Relaxed crystal structures

Ag2CuPO4 (P4/nmm), relaxed in r2SCAN+rVV10:
{"group": "P4/nmm", "origin": 2, "cell": {"a": 6.569, "c": 5.087}, "sites": [["Ag", "4d", 0, 0, 0], ["Cu", "2c", 0.25, 0.25, 0.4124], ["P", "2b", 0.75, 0.25, 0.5], ["O", "8i", 0.25, 0.5579, 0.3248]]}

Ag2CuPO4 (Cc), relaxed in r2SCAN+rVV10:
{"group": "Cc", "cell": {"a": 8.261, "b": 8.626, "c": 5.742, "beta": 89.35}, "sites": [["Ag", "4a", 0.85, 0.0985, 0.5], ["Ag", "4a", 0.311, -0.028, 0.3205], ["Cu", "4a", 0.0887, 0.3216, 0.4903], ["P", "4a", 0.0087, 0.2326, -0.0071], ["O", "4a", 0.1372, 0.2788, 0.1777], ["O", "4a", 0.0202, 0.3584, 0.7972], ["O", "4a", 0.8392, 0.2313, 0.1043], ["O", "4a", 0.0483, 0.0726, 0.8891]]}

AgCuPO4 (P21/c), relaxed in r2SCAN+rVV10:
{"group": "P2_1/c", "cell": {"a": 8.032, "b": 5.631, "c": 7.37, "beta": 105.23}, "sites": [["Ag", "4e", 0.4072, 0.1719, 0.0539], ["Cu", "4e", 0.089, 0.1241, 0.1821], ["P", "4e", 0.2243, 0.6217, 0.0969], ["O", "4e", 0.0704, 0.8043, 0.056], ["O", "4e", 0.1889, 0.4448, 0.2448], ["O", "4e", 0.2253, 0.4886, 0.9155], ["O", "4e", 0.3941, 0.753, 0.169]]}

AgCuPO4 (C2/m), relaxed in r2SCAN+rVV10:
{"group": "C2/m", "cell": {"a": 5.502, "b": 7.998, "c": 7.7, "beta": 97.51}, "sites": [["Ag", "4g", 0, 0.2292, 0], ["Cu", "4h", 0, 0.1861, 0.5], ["P", "4i", 0.3631, 0, 0.2719], ["O", "4i", 0.1398, 0, 0.3793], ["O", "4i", 0.2689, 0, 0.0755], ["O", "8j", 0.0191, 0.3411, 0.3145]]}

Ag2CuPO4 (P-1), relaxed in r2SCAN+rVV10:
{"group": "P-1", "cell": {"a": 5.646, "b": 4.883, "c": 45.709, "alpha": 88.92, "beta": 91.75, "gamma": 54.81}, "sites": [["Ag", "2i", 0.7299, 0.4146, 0.0831], ["Ag", "2i", 0.1873, 0.5005, 0.083], ["Ag", "2i", 0.651, 0.3273, 0.2491], ["Ag", "2i", 0.106, 0.4179, 0.249], ["Ag", "2i", 0.4597, 0.3128, 0.4187], ["Ag", "2i", 0.9852, 0.2653, 0.4186], ["Ag", "2i", 0.9789, 0.774, 0.4519], ["Ag", "2i", 0.475, 0.7722, 0.453], ["Ag", "2i", 0.4929, 0.2553, 0.4831], ["Ag", "2i", 0.9909, 0.2612, 0.4831], ["Cu", "2i", 0.8134, 0.3726, 0], ["Cu", "2i", 0.7303, 0.2877, 0.166], ["Cu", "2i", 0.1037, 0.5423, 0.1661], ["Cu", "2i", 0.6466, 0.2099, 0.3318], ["Cu", "2i", 1.0271, 0.4506, 0.3319], ["P", "2i", 0.3778, 0.0199, 0.9618], ["P", "2i", 0.295, 0.9349, 0.1279], ["P", "2i", 0.5395, 0.8952, 0.2043], ["P", "2i", 0.2218, 0.85, 0.294], ["P", "2i", 0.472, 0.8105, 0.37], ["O", "2i", 0.1531, 0.0104, 0.9803], ["O", "2i", 0.3012, 0.0369, 0.9291], ["O", "2i", 0.6854, 0.6975, 0.9687], ["O", "2i", 0.3674, 0.3351, 0.9687], ["O", "2i", 0.0705, 0.9253, 0.1464], ["O", "2i", 0.764, 0.9047, 0.1857], ["O", "2i", 0.2183, 0.9519, 0.0952], ["O", "2i", 0.6168, 0.8782, 0.237], ["O", "2i", 0.6026, 0.6125, 0.1348], ["O", "2i", 0.2319, 0.2176, 0.1974], ["O", "2i", 0.2847, 0.2501, 0.1348], ["O", "2i", 0.55, 0.5798, 0.1974], ["O", "2i", 1.0061, 0.8398, 0.3139], ["O", "2i", 0.676, 0.8212, 0.3487], ["O", "2i", 0.1371, 0.8668, 0.2616], ["O", "2i", 0.5904, 0.7946, 0.4013], ["O", "2i", 0.531, 0.5281, 0.3004], ["O", "2i", 0.1615, 0.1337, 0.3659], ["O", "2i", 0.2132, 0.1654, 0.3005], ["O", "2i", 0.482, 0.4912, 0.3659]]}

Ag2CuPO4 (P-1), relaxed in r2SCAN+rVV10:
{"group": "P-1", "cell": {"a": 5.262, "b": 5.546, "c": 7.115, "alpha": 75.68, "beta": 89.37, "gamma": 82.42}, "sites": [["Ag", "2i", 0.8165, 0.6627, 0.8245], ["Ag", "2i", 0.3824, 0.6954, 0.5811], ["Cu", "2i", 0.4268, 0.7666, 0.0377], ["P", "2i", 0.8775, 0.8362, 0.2799], ["O", "2i", 0.1626, 0.7293, 0.2881], ["O", "2i", 0.8409, 0.1077, 0.1448], ["O", "2i", 0.7732, 0.8465, 0.479], ["O", "2i", 0.7281, 0.6632, 0.1891]]}

Ag2CuPO4 (P21/m), relaxed in r2SCAN+rVV10:
{"group": "P2_1/m", "cell": {"a": 5.221, "b": 5.518, "c": 6.972, "beta": 94.08}, "sites": [["Ag", "2e", 0.1014, 0.25, 0.4265], ["Ag", "2e", 0.6546, 0.25, 0.1739], ["Cu", "2a", 0, 0, 0], ["P", "2e", 0.6044, 0.25, 0.7167], ["O", "2e", 0.3146, 0.25, 0.7316], ["O", "2e", 0.6812, 0.25, 0.5106], ["O", "4f", 0.28, 0.5189, 0.1761]]}

Ag2CuPO4 (P21/c), relaxed in r2SCAN+rVV10:
{"group": "P2_1/c", "cell": {"a": 5.098, "b": 5.55, "c": 13.993, "beta": 92.6}, "sites": [["Ag", "4e", 0.8364, 0.5518, 0.9147], ["Ag", "4e", 0.604, 0.4527, 0.2183], ["Cu", "4e", 0.4627, 0.7664, 0.0051], ["P", "4e", 0.8955, 0.9506, 0.1403], ["O", "4e", 0.1907, 0.9297, 0.1263], ["O", "4e", 0.7896, 0.1905, 0.0935], ["O", "4e", 0.8346, -0.0497, 0.2459], ["O", "4e", 0.7515, 0.7312, 0.0902]]}

Ag2CuPO4 (P-1), relaxed in r2SCAN+rVV10:
{"group": "P-1", "cell": {"a": 5.153, "b": 5.063, "c": 10.112, "alpha": 79.09, "beta": 86.87, "gamma": 50.09}, "sites": [["Ag", "2i", 0.3852, 0.5553, 0.3692], ["Ag", "2i", 0.0983, 0.196, 0.4449], ["Cu", "2i", 0.8342, 0.3455, 0.0357], ["P", "2i", 0.3775, 0.0606, 0.82], ["O", "2i", 0.0667, 0.0929, 0.8731], ["O", "2i", 0.4273, -0.0205, 0.6777], ["O", "2i", 0.6936, 0.7643, 0.9164], ["O", "2i", 0.3137, 0.4074, 0.8097]]}

AgCuPO4 (P-1), relaxed in r2SCAN+rVV10:
{"group": "P-1", "cell": {"a": 5.097, "b": 4.921, "c": 8.855, "alpha": 103.96, "beta": 105.55, "gamma": 54.38}, "sites": [["Ag", "2i", 0.3811, 0.8227, 0.3897], ["Cu", "2i", 0.8357, 0.3727, 0.0301], ["P", "2i", 0.652, 0.0652, 0.2102], ["O", "2i", 0.9303, 1.005, 0.1329], ["O", "2i", 0.7008, 0.2009, 0.3811], ["O", "2i", 0.3194, 0.3199, 0.1198], ["O", "2i", 0.6741, 0.7335, 0.2004]]}

Ag2CuPO4 (C2/c), relaxed in r2SCAN+rVV10:
{"group": "C2/c", "cell": {"a": 19.798, "b": 5.667, "c": 7.504, "beta": 101.98}, "sites": [["Ag", "8f", 0.0159, 0.2172, 0.0772], ["Ag", "8f", 0.0697, 0.1804, 0.7665], ["Cu", "8f", 0.2323, 0.1313, 0.8056], ["P", "8f", 0.1593, 0.3487, 0.4291], ["O", "8f", 0.0854, 0.4109, 0.3319], ["O", "8f", 0.1579, 0.21, 0.605], ["O", "8f", 0.1956, 0.1968, 0.3046], ["O", "8f", 0.2004, 0.4176, 0.9722]]}

AgCuPO4 (P21/c), relaxed in r2SCAN+rVV10:
{"group": "P2_1/c", "cell": {"a": 7.749, "b": 5.617, "c": 7.456, "beta": 79.69}, "sites": [["Ag", "4e", 0.4238, 0.1137, 0.8144], ["Cu", "4e", 0.0904, 0.1197, 0.1402], ["P", "4e", 0.2259, 0.6157, 0.9903], ["O", "4e", 0.0735, 0.8046, 0.0184], ["O", "4e", 0.1825, 0.4422, 0.1547], ["O", "4e", 0.2317, 0.4838, 0.8091], ["O", "4e", 0.4004, 0.7409, 0.9868]]}

Ag2CuPO4 (P21/c), relaxed in r2SCAN+rVV10:
{"group": "P2_1/c", "cell": {"a": 18.69, "b": 5.672, "c": 7.511, "beta": 84.08}, "sites": [["Ag", "4e", 0.0313, 0.8857, 0.1905], ["Ag", "4e", 0.4216, 0.4965, 0.7613], ["Ag", "4e", 0.4132, 0.01, 0.7842], ["Ag", "4e", 0.4974, 0.2576, 0.0012], ["Cu", "4e", 0.163, 0.8814, 0.8993], ["Cu", "4e", 0.2388, 0.127, 0.1917], ["P", "4e", 0.1109, 0.384, 0.0319], ["P", "4e", 0.2946, 0.6227, 0.0425], ["O", "4e", 0.1744, 0.1992, 0.0138], ["O", "4e", 0.1278, 0.5575, 0.8726], ["O", "4e", 0.1088, 0.5124, 0.212], ["O", "4e", 0.0398, 0.2568, 0.0221], ["O", "4e", 0.2305, 0.7975, 0.0681], ["O", "4e", 0.2891, 0.4435, 0.1984], ["O", "4e", 0.2984, 0.4956, 0.861], ["O", "4e", 0.3652, 0.7646, 0.0427]]}

Ag2CuPO4 (P21/c), relaxed in r2SCAN+rVV10:
{"group": "P2_1/c", "cell": {"a": 10.546, "b": 5.271, "c": 7.517, "beta": 77.56}, "sites": [["Ag", "4e", 0.3755, 0.4135, 0.5677], ["Ag", "4e", 0.4537, 0.591, 0.1946], ["Cu", "4e", 0.0315, 0.0973, 0.174], ["P", "4e", 0.176, 0.6001, 0.9577], ["O", "4e", 0.1812, 0.4551, 0.7772], ["O", "4e", 0.0907, 0.4501, 0.115], ["O", "4e", 0.1127, 0.8645, 0.9478], ["O", "4e", 0.3141, 0.6316, 0.9858]]}

Ag2CuPO4 (P21/c), relaxed in r2SCAN+rVV10:
{"group": "P2_1/c", "cell": {"a": 19.717, "b": 5.416, "c": 7.621, "beta": 86.11}, "sites": [["Ag", "4e", 0.0207, 0.7413, 0.0434], ["Ag", "4e", 0.4778, 0.0878, 0.176], ["Ag", "4e", 0.4349, 0.577, 0.0437], ["Ag", "4e", 0.3945, 0.1179, 0.8937], ["Cu", "4e", 0.1894, 0.9008, 0.5642], ["Cu", "4e", 0.2232, 0.1097, 0.9256], ["P", "4e", 0.1161, 0.4004, 0.7432], ["P", "4e", 0.2978, 0.6091, 0.7409], ["O", "4e", 0.1524, 0.1494, 0.7627], ["O", "4e", 0.1564, 0.5502, 0.5975], ["O", "4e", 0.1158, 0.5414, 0.9195], ["O", "4e", 0.0426, 0.3654, 0.6971], ["O", "4e", 0.2595, 0.8561, 0.7252], ["O", "4e", 0.262, 0.4515, 0.888], ["O", "4e", 0.299, 0.4658, 0.5652], ["O", "4e", 0.3715, 0.6688, 0.782]]}

Ag2CuPO4 (P21/c), relaxed in r2SCAN+rVV10:
{"group": "P2_1/c", "cell": {"a": 19.117, "b": 5.573, "c": 7.431, "beta": 94.65}, "sites": [["Ag", "4e", 0.0308, 0.8805, 0.2068], ["Ag", "4e", 0.4791, 0.0767, 0.6692], ["Ag", "4e", 0.4336, 0.5889, 0.5109], ["Ag", "4e", 0.3913, 0.1485, 0.358], ["Cu", "4e", 0.1658, 0.8767, 0.9739], ["Cu", "4e", 0.2322, 0.1189, 0.311], ["P", "4e", 0.1105, 0.3818, 0.0849], ["P", "4e", 0.2946, 0.6138, 0.1865], ["O", "4e", 0.1719, 0.1934, 0.0991], ["O", "4e", 0.1288, 0.5517, 0.9291], ["O", "4e", 0.1091, 0.5177, 0.2637], ["O", "4e", 0.0404, 0.257, 0.0422], ["O", "4e", 0.2328, 0.7964, 0.1776], ["O", "4e", 0.2834, 0.4294, 0.336], ["O", "4e", 0.2964, 0.4936, 1.0013], ["O", "4e", 0.3656, 0.7404, 0.2315]]}

Ag2CuPO4 (P21), relaxed in r2SCAN+rVV10:
{"group": "P2_1", "cell": {"a": 6.417, "b": 4.852, "c": 12.25, "beta": 91.84}, "sites": [["Ag", "2a", 0.0031, 0, 0.1392], ["Ag", "2a", 0.055, 0.0126, 0.734], ["Ag", "2a", 0.1783, 0.5093, 0.0688], ["Ag", "2a", 0.2468, 0.0178, 0.9429], ["Cu", "2a", 0.274, 0.4585, 0.5923], ["Cu", "2a", 0.38, 0.4921, 0.3168], ["P", "2a", 0.2335, 0.982, 0.4512], ["P", "2a", 0.4883, 0.5003, 0.8196], ["O", "2a", 0.0356, 0.8945, 0.3877], ["O", "2a", 0.2372, 0.9069, 0.5724], ["O", "2a", 0.264, 0.3029, 0.4425], ["O", "2a", 0.2908, 0.5639, 0.748], ["O", "2a", 0.3258, 0.1663, 0.224], ["O", "2a", 0.4232, 0.8363, 0.3988], ["O", "2a", 0.4536, 0.5822, 0.9383], ["O", "2a", 0.4679, 0.6844, 0.1846]]}
